Relaxed crystal structures

SrLaAlTiO6 (I-4), relaxed in r2SCAN:
{"group": "I-4", "cell": {"a": 5.425, "c": 7.725}, "sites": [["Al", "2a", 0, 0, 0], ["Ti", "2b", 0, 0, 0.5], ["Sr", "2c", 0, 0.5, 0.25], ["La", "2d", 0, 0.5, 0.75], ["O", "4e", 0, 0, 0.2471], ["O", "8g", 0.2743, 0.2195, 0.0045]]}

SrAl2ThO6 (P4/mmm), relaxed in r2SCAN:
{"group": "P4/mmm", "cell": {"a": 3.772, "c": 7.552}, "sites": [["Th", "1a", 0, 0, 0], ["Sr", "1b", 0, 0, 0.5], ["Al", "2h", 0.5, 0.5, 0.2555], ["O", "1c", 0.5, 0.5, 0], ["O", "1d", 0.5, 0.5, 0.5], ["O", "4i", 0, 0.5, 0.231]]}

SrAl2ThO6 (Fm-3m), relaxed in r2SCAN:
{"group": "Fm-3m", "cell": {"a": 7.514}, "sites": [["Th", "4a", 0, 0, 0], ["Sr", "4b", 0.5, 0.5, 0.5], ["Al", "8c", 0.25, 0.25, 0.25], ["O", "24d", 0, 0.25, 0.25]]}

SrAl2ThO6 (P4/nbm), relaxed in r2SCAN:
{"group": "P4/nbm", "origin": 2, "cell": {"a": 5.332, "c": 7.586}, "sites": [["Sr", "2c", 0.75, 0.25, 0], ["Al", "4g", 0.25, 0.25, 0.2439], ["Th", "2d", 0.75, 0.25, 0.5], ["O", "2a", 0.25, 0.25, 0], ["O", "2b", 0.25, 0.25, 0.5], ["O", "8m", 0.0265, 0.9735, 0.2678]]}

SrAl2ThO6 (Cmcm), relaxed in r2SCAN:
{"group": "Cmcm", "cell": {"a": 7.549, "b": 7.614, "c": 7.498}, "sites": [["Sr", "4c", 0, 0.0052, 0.25], ["Al", "8d", 0.25, 0.25, 0], ["Th", "4c", 0, 0.5073, 0.25], ["O", "8e", 0.2554, 0, 0], ["O", "8f", 0, 0.2671, 0.0324], ["O", "8g", 0.216, 0.744, 0.25]]}

SrAl2ThO6 (Cmcm), relaxed in PBE0:
{"group": "Cmcm", "cell": {"a": 7.538, "b": 7.605, "c": 7.474}, "sites": [["Sr", "4c", 0, 0.0057, 0.25], ["Al", "8d", 0.25, 0.25, 0], ["Th", "4c", 0, 0.5082, 0.25], ["O", "8e", 0.2552, 0, 0], ["O", "8f", 0, 0.2685, 0.0341], ["O", "8g", 0.2139, 0.7435, 0.25]]}
